Relaxed structures from a DFT study of the Al vacancy on Al-terminated C15 Al2Sc(111)

They can include metastable forms and reference structures, such as a clean host or a free molecule. Learned potentials proposed many of the starting structures, and made any amorphous part.

A slab (Al43Sc16), relaxed in r2SCAN with the first 24 atoms held:
59
Lattice="-5.3436 9.2554 0 -10.6872 0 0 0 0 24" pbc="T T F"
Al -9.351 0.771 6.5
Al -6.679 0.771 6.5
Al -4.008 0.771 6.5
Al -1.336 0.771 6.5
Al -8.015 3.085 6.5
Al -2.672 3.085 6.5
Al -12.023 5.399 6.5
Al -9.351 5.399 6.5
Al -6.68 5.399 6.5
Al -4.008 5.399 6.5
Al -10.687 7.713 6.5
Al -5.344 7.713 6.5
Sc -10.687 3.085 8.136
Sc -5.344 3.085 8.136
Sc -13.359 7.713 8.136
Sc -8.015 7.713 8.136
Al -5.344 0 8.681
Al 0 0 8.681
Al -8.015 4.628 8.681
Al -2.672 4.628 8.681
Sc -8.015 1.543 9.227
Sc -2.672 1.543 9.227
Sc -10.687 6.17 9.227
Sc -5.344 6.17 9.227
Al -10.692 1.542 10.872
Al -5.344 1.541 10.872
Al -12.027 3.858 10.866
Al -9.353 3.861 10.872
Al -6.681 3.858 10.861
Al -4.01 3.855 10.861
Al -13.359 6.172 10.861
Al -8.009 6.172 10.883
Al -14.697 8.485 10.861
Al -12.022 8.485 10.872
Al -9.345 8.481 10.911
Al -6.678 8.478 10.883
Sc -2.67 1.54 12.442
Sc -8.03 1.551 12.444
Sc -10.684 6.169 12.442
Sc -5.342 6.169 12.456
Al -5.363 3.1 13.044
Al -13.382 7.722 13.044
Al -10.712 3.099 13.064
Al -7.94 7.669 13.152
Sc -10.694 0.04 13.669
Sc -5.389 0.026 13.716
Sc -13.349 4.622 13.719
Sc -8.054 4.614 13.67
Al -5.374 4.681 15.136
Al -4.07 6.942 15.135
Al -8.075 0.02 15.212
Al -2.742 0.041 15.204
Al -9.35 2.313 15.176
Al -4.012 2.332 15.177
Al -1.367 2.283 15.225
Al -6.727 2.356 15.212
Al -10.676 4.671 15.225
Al -12.042 6.936 15.177
Al -9.422 6.982 15.204
